Relaxed structures: In0.375Ga0.625As/GaAs0.6875P0.3125 on GaAs(110)

Each layer is strained to the substrate's lattice, and an alloy is one quasirandom cell.

Bulk In0.375Ga0.625As, strained in its (110) plane (16 As, 10 Ga and 6 In atoms), relaxed in r2SCAN+rVV10:
32
Lattice="7.9917 0 0 0 11.302 0 0 0 8.3791" pbc="T T T"
As 5.987 4.025 1.047
As 1.993 4.221 1.049
In 4.047 5.729 1.047
In 7.93 5.724 1.049
As 2.1 9.811 1.047
As 5.901 9.767 1.047
Ga 4.03 11.258 1.046
In 7.97 11.292 1.047
As 4.079 1.25 3.141
As 7.984 7.24 3.141
In 2.034 2.806 3.184
Ga 5.95 2.776 3.177
As 4.017 7.127 3.247
Ga 2.039 8.549 3.174
Ga 5.965 8.552 3.174
As 7.903 1.367 3.256
As 5.885 4.149 5.237
As 2.096 4.346 5.238
Ga 4.043 5.723 5.235
In 7.935 5.733 5.238
As 1.999 9.916 5.237
As 5.993 9.87 5.237
Ga 4.024 11.267 5.235
Ga 7.961 11.273 5.236
As 7.903 1.366 7.218
As 4.017 7.126 7.225
As 4.078 1.25 7.331
In 2.034 2.807 7.293
Ga 5.949 2.775 7.296
As 7.984 7.24 7.335
Ga 2.04 8.549 7.299
Ga 5.965 8.552 7.3

A superlattice of the two layers (54 As, 52 Ga, 12 In and 10 P atoms), relaxed in r2SCAN:
128
Lattice="7.9917 0 0 0 11.302 0 0 0 32.4484" pbc="T T T"
As 1.996 4.126 0.943
In 7.982 0.006 1.048
In 4.021 5.709 1.008
As 5.904 9.774 1.033
As 5.988 4.029 1.14
In 7.961 5.687 1.056
As 2.091 9.793 1.092
Ga 4.01 11.261 1.091
As 7.991 7.214 3.144
As 4.077 1.231 3.19
In 2.038 2.798 3.152
Ga 5.946 2.759 3.239
As 4.012 7.096 3.233
Ga 2.039 8.529 3.206
Ga 5.966 8.532 3.156
As 7.905 1.353 3.277
As 2.097 4.328 5.22
Ga 4.041 5.713 5.243
In 7.934 5.715 5.249
As 5.994 9.836 5.241
As 5.882 4.138 5.278
As 1.999 9.891 5.264
Ga 4.026 11.239 5.266
Ga 7.961 11.248 5.252
As 7.904 1.344 7.235
As 4.017 7.105 7.245
As 4.078 1.231 7.347
In 2.034 2.792 7.285
Ga 5.95 2.753 7.318
Ga 2.037 8.523 7.319
Ga 5.97 8.528 7.317
As 7.986 7.212 7.353
As 5.987 4.007 9.435
As 1.994 4.192 9.437
As 5.905 9.747 9.446
As 2.101 9.791 9.436
Ga 4.03 11.234 9.432
In 4.044 5.709 9.454
In 7.933 5.702 9.45
In 7.974 11.277 9.452
As 4.079 1.223 11.519
Ga 5.951 2.751 11.548
As 7.988 7.225 11.541
In 2.038 2.789 11.585
Ga 2.039 8.535 11.559
Ga 5.967 8.533 11.58
As 7.905 1.344 11.671
As 4.015 7.109 11.662
As 5.892 4.146 13.576
As 2.095 4.334 13.642
In 7.935 5.727 13.642
As 1.997 9.888 13.619
Ga 4.031 11.242 13.607
Ga 4.046 5.723 13.672
As 5.996 9.826 13.666
Ga 7.957 11.254 13.661
As 4.09 1.293 15.645
Ga 5.974 2.811 15.635
As 7.895 1.328 15.674
In 2.013 2.814 15.718
As 4.016 7.097 15.705
Ga 2.015 8.511 15.671
As 7.98 7.165 15.795
Ga 5.983 8.547 15.776
As 5.992 4.251 17.643
Ga 4.011 5.705 17.723
Ga 7.973 5.704 17.737
As 2.004 9.917 17.679
P 5.988 9.896 17.737
Ga 4.055 11.261 17.684
Ga 7.931 11.263 17.695
As 1.996 4.337 17.808
Ga 5.993 2.831 19.648
As 4.002 1.404 19.655
As 7.986 1.398 19.684
Ga 2 2.822 19.708
As 4.011 7.133 19.714
As 7.975 7.134 19.708
Ga 1.995 8.535 19.71
Ga 5.995 8.572 19.714
As 5.994 4.257 21.639
P 1.999 9.916 21.649
Ga 3.996 11.247 21.632
As 1.998 4.256 21.683
Ga 4.002 5.696 21.702
Ga 7.986 5.672 21.654
P 5.992 9.927 21.667
Ga 7.99 11.272 21.691
As 4.001 1.403 23.597
P 7.983 1.398 23.597
Ga 1.95 2.773 23.622
Ga 6.039 2.787 23.594
P 4.004 7.127 23.595
As 7.984 7.131 23.599
Ga 2.045 8.497 23.563
Ga 5.949 8.53 23.602
Ga 3.997 5.714 25.506
Ga 7.943 11.301 25.513
As 1.999 4.268 25.555
As 5.992 4.262 25.561
Ga 7.99 5.685 25.56
As 1.998 9.917 25.563
P 5.993 9.913 25.551
Ga 4.044 11.279 25.575
As 7.983 1.408 27.522
Ga 2.002 2.826 27.524
As 4.005 7.123 27.52
As 7.981 7.117 27.534
Ga 5.998 8.57 27.524
As 4.003 1.408 27.557
Ga 5.989 2.843 27.568
Ga 1.992 8.531 27.588
As 2.005 4.259 29.497
Ga 3.998 5.693 29.51
Ga 7.989 5.666 29.492
P 1.997 9.926 29.52
P 5.993 9.934 29.478
Ga 3.995 11.24 29.518
Ga 7.99 11.271 29.517
As 5.986 4.258 29.568
P 0 1.421 31.387
Ga 1.965 2.745 31.413
P 4.001 7.151 31.362
As 7.986 7.18 31.387
Ga 2.057 8.512 31.43
Ga 5.936 8.51 31.373
As 3.992 1.351 31.515
Ga 6.023 2.742 31.503
